Relaxed surfaces of SbHg2Ag2Zr15 (R-3m)

Miller indices refer to the conventional cell with roughly a = 6.2 Å, c = 38.2 Å. A slab's termination, or an adsorbate's site, needn't be the most stable one. Unless it was free, the lattice is the bulk crystal's, which may come from another functional.

A (0001) slab (2 Ag, 2 Hg, 1 Sb and 15 Zr atoms), relaxed in r2SCAN+rVV10 with the first 4 atoms held:
20
Lattice="6.2204 0 0 -3.1102 5.387 0 0 0 25.1789" pbc="T T F"
Zr 1.562 0.902 12.578
Zr 4.659 0.902 12.578
Hg 0 3.591 12.576
Zr 3.11 3.584 12.578
Sb 0 0 7.362
Zr 3.11 0.027 7.6
Zr 1.578 2.68 7.6
Zr 4.642 2.68 7.6
Zr 0 1.774 10.043
Zr -1.574 4.5 10.043
Zr 1.574 4.5 10.043
Ag 3.11 1.796 10.067
Hg 0 0 15.116
Zr -1.545 2.699 15.144
Zr 1.545 2.699 15.144
Zr 0 5.375 15.144
Zr 0 1.761 17.627
Ag 3.11 1.796 17.558
Zr -1.585 4.506 17.627
Zr 1.585 4.506 17.627

A (01-15) slab (6 Ag, 6 Hg, 3 Sb and 45 Zr atoms), relaxed in r2SCAN+rVV10 with the first 20 atoms held:
60
Lattice="6.2204 0 0 3.1102 15.5645 0 0 0 26.0176" pbc="T T F"
Zr 3.11 0.036 11.9
Ag 6.22 0.019 11.905
Sb 3.11 3.135 11.907
Zr 6.22 3.135 11.907
Zr 3.11 6.233 11.914
Ag 6.22 6.251 11.909
Hg 3.11 9.353 11.902
Zr 6.22 9.35 11.909
Zr 3.11 12.484 11.905
Hg 6.22 12.481 11.912
Zr 1.555 1.581 14.107
Zr 4.665 1.581 14.107
Zr 1.567 4.691 14.097
Zr 4.654 4.691 14.097
Zr 4.672 7.803 14.1
Zr 7.769 7.803 14.1
Zr 4.672 10.923 14.114
Zr 7.769 10.923 14.114
Zr 4.654 14.035 14.117
Zr 7.787 14.035 14.117
Sb 6.22 6.219 7.44
Zr 6.22 3.148 7.537
Zr 3.11 6.265 7.507
Zr 6.22 9.307 7.538
Hg 6.22 12.437 7.548
Zr 3.11 12.459 7.473
Zr 6.22 15.552 7.529
Hg 6.22 0.029 7.593
Ag 3.11 3.141 7.663
Ag 3.11 9.346 7.662
Zr 1.575 1.588 9.69
Zr 4.645 1.588 9.69
Zr 1.543 4.715 9.684
Zr 4.677 4.715 9.684
Zr 4.694 7.761 9.67
Zr 7.746 7.761 9.67
Zr 4.658 10.913 9.658
Zr 7.783 10.913 9.658
Zr 4.657 14.005 9.663
Zr 7.784 14.005 9.663
Zr 3.11 0.025 16.336
Sb 6.22 0.03 16.327
Ag 3.11 3.145 16.315
Zr 6.22 3.133 16.348
Hg 6.22 6.253 16.31
Hg 3.11 9.36 16.315
Zr 3.11 12.49 16.35
Ag 6.22 12.469 16.314
Zr 3.11 6.231 16.351
Zr 6.22 9.383 16.356
Zr 1.557 1.593 18.465
Zr 4.663 1.593 18.465
Zr 1.558 4.701 18.499
Zr 4.662 4.701 18.499
Zr 4.665 7.808 18.511
Zr 7.776 7.808 18.511
Zr 4.668 10.916 18.503
Zr 7.773 10.916 18.503
Zr 4.669 14.025 18.468
Zr 7.772 14.025 18.468

A (10-11) slab (8 Ag, 8 Hg, 4 Sb and 60 Zr atoms), relaxed in r2SCAN+rVV10:
80
Lattice="6.2204 0 0 0 25.6802 0 0 0 25.6682" pbc="T T F"
Sb 0 0.096 7.573
Zr 3.11 25.542 7.828
Zr 1.552 2.65 8.199
Zr 4.668 2.65 8.199
Zr 1.615 15.623 8.211
Zr 4.605 15.623 8.211
Zr 3.11 18.14 8.449
Hg 0 18.18 8.54
Zr 0 5.23 8.663
Hg 3.11 5.251 8.653
Zr 1.583 7.911 9.12
Zr 4.638 7.911 9.12
Zr 1.547 20.807 9.151
Zr 4.673 20.807 9.151
Zr 0 23.424 9.474
Zr 3.11 10.507 9.564
Ag 0 10.556 9.663
Ag 3.11 23.354 9.676
Zr 1.569 13.243 10.049
Zr 4.652 13.243 10.049
Zr 1.546 0.377 10.288
Zr 4.675 0.377 10.288
Zr 0 15.893 10.73
Ag 3.11 15.892 10.745
Ag 0 3.018 10.807
Zr 3.11 2.968 10.833
Zr 1.589 18.51 11.164
Zr 4.631 18.51 11.164
Zr 1.542 5.651 11.261
Zr 4.678 5.651 11.261
Zr 0 8.292 11.69
Hg 3.11 8.296 11.754
Hg 0 21.154 11.757
Zr 3.11 21.156 11.802
Zr 1.573 10.976 12.194
Zr 4.648 10.976 12.194
Zr 1.543 23.774 12.276
Zr 4.677 23.774 12.276
Sb 0 13.609 12.731
Zr 3.11 13.595 12.712
Sb 3.11 0.738 12.938
Zr 0 0.752 12.956
Zr 1.567 16.253 13.392
Zr 4.653 16.253 13.392
Zr 1.538 3.371 13.474
Zr 4.683 3.371 13.474
Hg 0 6.05 13.915
Zr 0 18.871 13.866
Hg 3.11 18.873 13.912
Zr 3.11 6.055 13.978
Zr 1.568 8.696 14.407
Zr 4.652 8.696 14.407
Zr 1.521 21.517 14.505
Zr 4.699 21.517 14.505
Zr 0 11.379 14.835
Ag 3.11 11.329 14.861
Ag 0 24.135 14.923
Zr 3.11 24.134 14.938
Zr 1.565 13.969 15.38
Zr 4.656 13.969 15.38
Zr 1.541 1.104 15.619
Zr 4.679 1.104 15.619
Ag 3.11 3.791 16.005
Ag 0 16.673 15.992
Zr 0 3.84 16.104
Zr 3.11 16.603 16.194
Zr 1.527 6.435 16.548
Zr 4.693 6.435 16.548
Zr 1.563 19.22 16.517
Zr 4.658 19.22 16.517
Hg 0 9.096 17.015
Zr 3.11 9.117 17.005
Hg 3.11 21.848 17.128
Zr 0 21.887 17.219
Zr 1.558 11.697 17.469
Zr 4.662 11.697 17.469
Zr 1.495 24.404 17.457
Zr 4.725 24.404 17.457
Zr 0 14.485 17.84
Sb 3.11 14.251 18.095
